Crystal record: MgK2SiTeSe3 (Cm)

MgK2SiTeSe3 was modelled from MgTl2SiTe4 (I-42m; itself a constructed crystal) by replacing 75% of the Te by Se in an ordered pattern, then replacing Tl by K.

Structure relaxed by PBEsol in the program GPAW. Also run on that structure: the hybrid HSE06 (VASP). Relaxed separately: the machine-learned potential PET-OMat-S.

Computing times, on virtual CPUs of a shared Intel Xeon server
Method | k-points | One run
PBEsol (GPAW) | 5×5×5 | 6 min on 2 CPUs
r2SCAN (VASP) | 5×5×5 | not given
r2SCANh (VASP) | 3×3×3 | not given
HSE06 (VASP) | 3×3×3 | not given
PET-OMat-S | n/a | under 1 s on 1 CPU
One run is the wall time to compute the 8-atom cell from scratch, at fixed geometry with those k-points, plus any analysis of its bands, orbitals and charges, which differs between methods. Semilocal runs correct the energies, forces and stresses of HSE06 (VASP) for a coarse k-mesh, and a single run's time leaves them out.

Spin-orbit coupling is left out of the properties listed below, though the crystal holds Te. Optical values are for the mean permittivity over polarisations, from direct transitions, broadened by 0.1 eV or more, and lack excitons, local fields and phonons. They have a k-mesh of their own (8×8×8), which can leave them a few per cent off. For HSE06 they come from the transitions of PBEsol, all moved by the difference between the direct gaps, which can jump by a few tenths of an eV where that gap changes its k-point or its bands. The onset of absorption is not the band gap. In tests on known crystals, it was typically 23% too low in PBEsol and 8% too low in r2SCAN, but 9% too high with the hybrid HSE06. In tests on transparent crystals, the index at 589 nm was typically 11% too high in PBEsol and 6% too high in r2SCAN, and 3 or 4% off with the hybrid HSE06. The HSE06 k-mesh is coarse, which can put its gap about 0.1 eV off.

data_MgK2SiTeSe3
_symmetry_space_group_name_H-M 'Cm'
_symmetry_Int_Tables_number 8
_cell_length_a 6.711
_cell_length_b 11.571
_cell_length_c 6.499
_cell_angle_alpha 90
_cell_angle_beta 119.62
_cell_angle_gamma 90
loop_
_atom_site_label
_atom_site_fract_x
_atom_site_fract_y
_atom_site_fract_z
Mg1 0.9958 0 0.9755
Si1 0.4893 0 0.997
Se1 0.2829 0.1589 0.0003
Se2 0.5552 0 0.6795
Te1 0.8911 0 0.3481
K1 0.2514 0.2414 0.4997

Mg has 3 Se at 2.61 and 1 Te at 2.83 Å; Si has 3 Se at 2.31 and 1 Te at 2.53 Å.

At 0 K, PET-OMat-S finds no imaginary vibration in a supercell of 64 atoms.

Property | PBEsol | HSE06 | PET-OMat-S
Band gap (eV) | 2.16 | 3.08 | n/a
Formation energy (eV/atom) | −0.933 | n/a | −0.943
Volume per atom (Å³) | 27.42 | n/a | 29.66
Onset of strong absorption (10 per μm), in eV | 3.03 | 3.92 | n/a
Reflectance at 589 nm (%) | 21.4 | 17.6 | n/a
Refractive index at 589 nm | 2.72 | 2.44 | n/a

In PBEsol the gap is nearly direct; the valence edge is mainly Se p and Te p; the conduction edge is mainly Si s and Se p.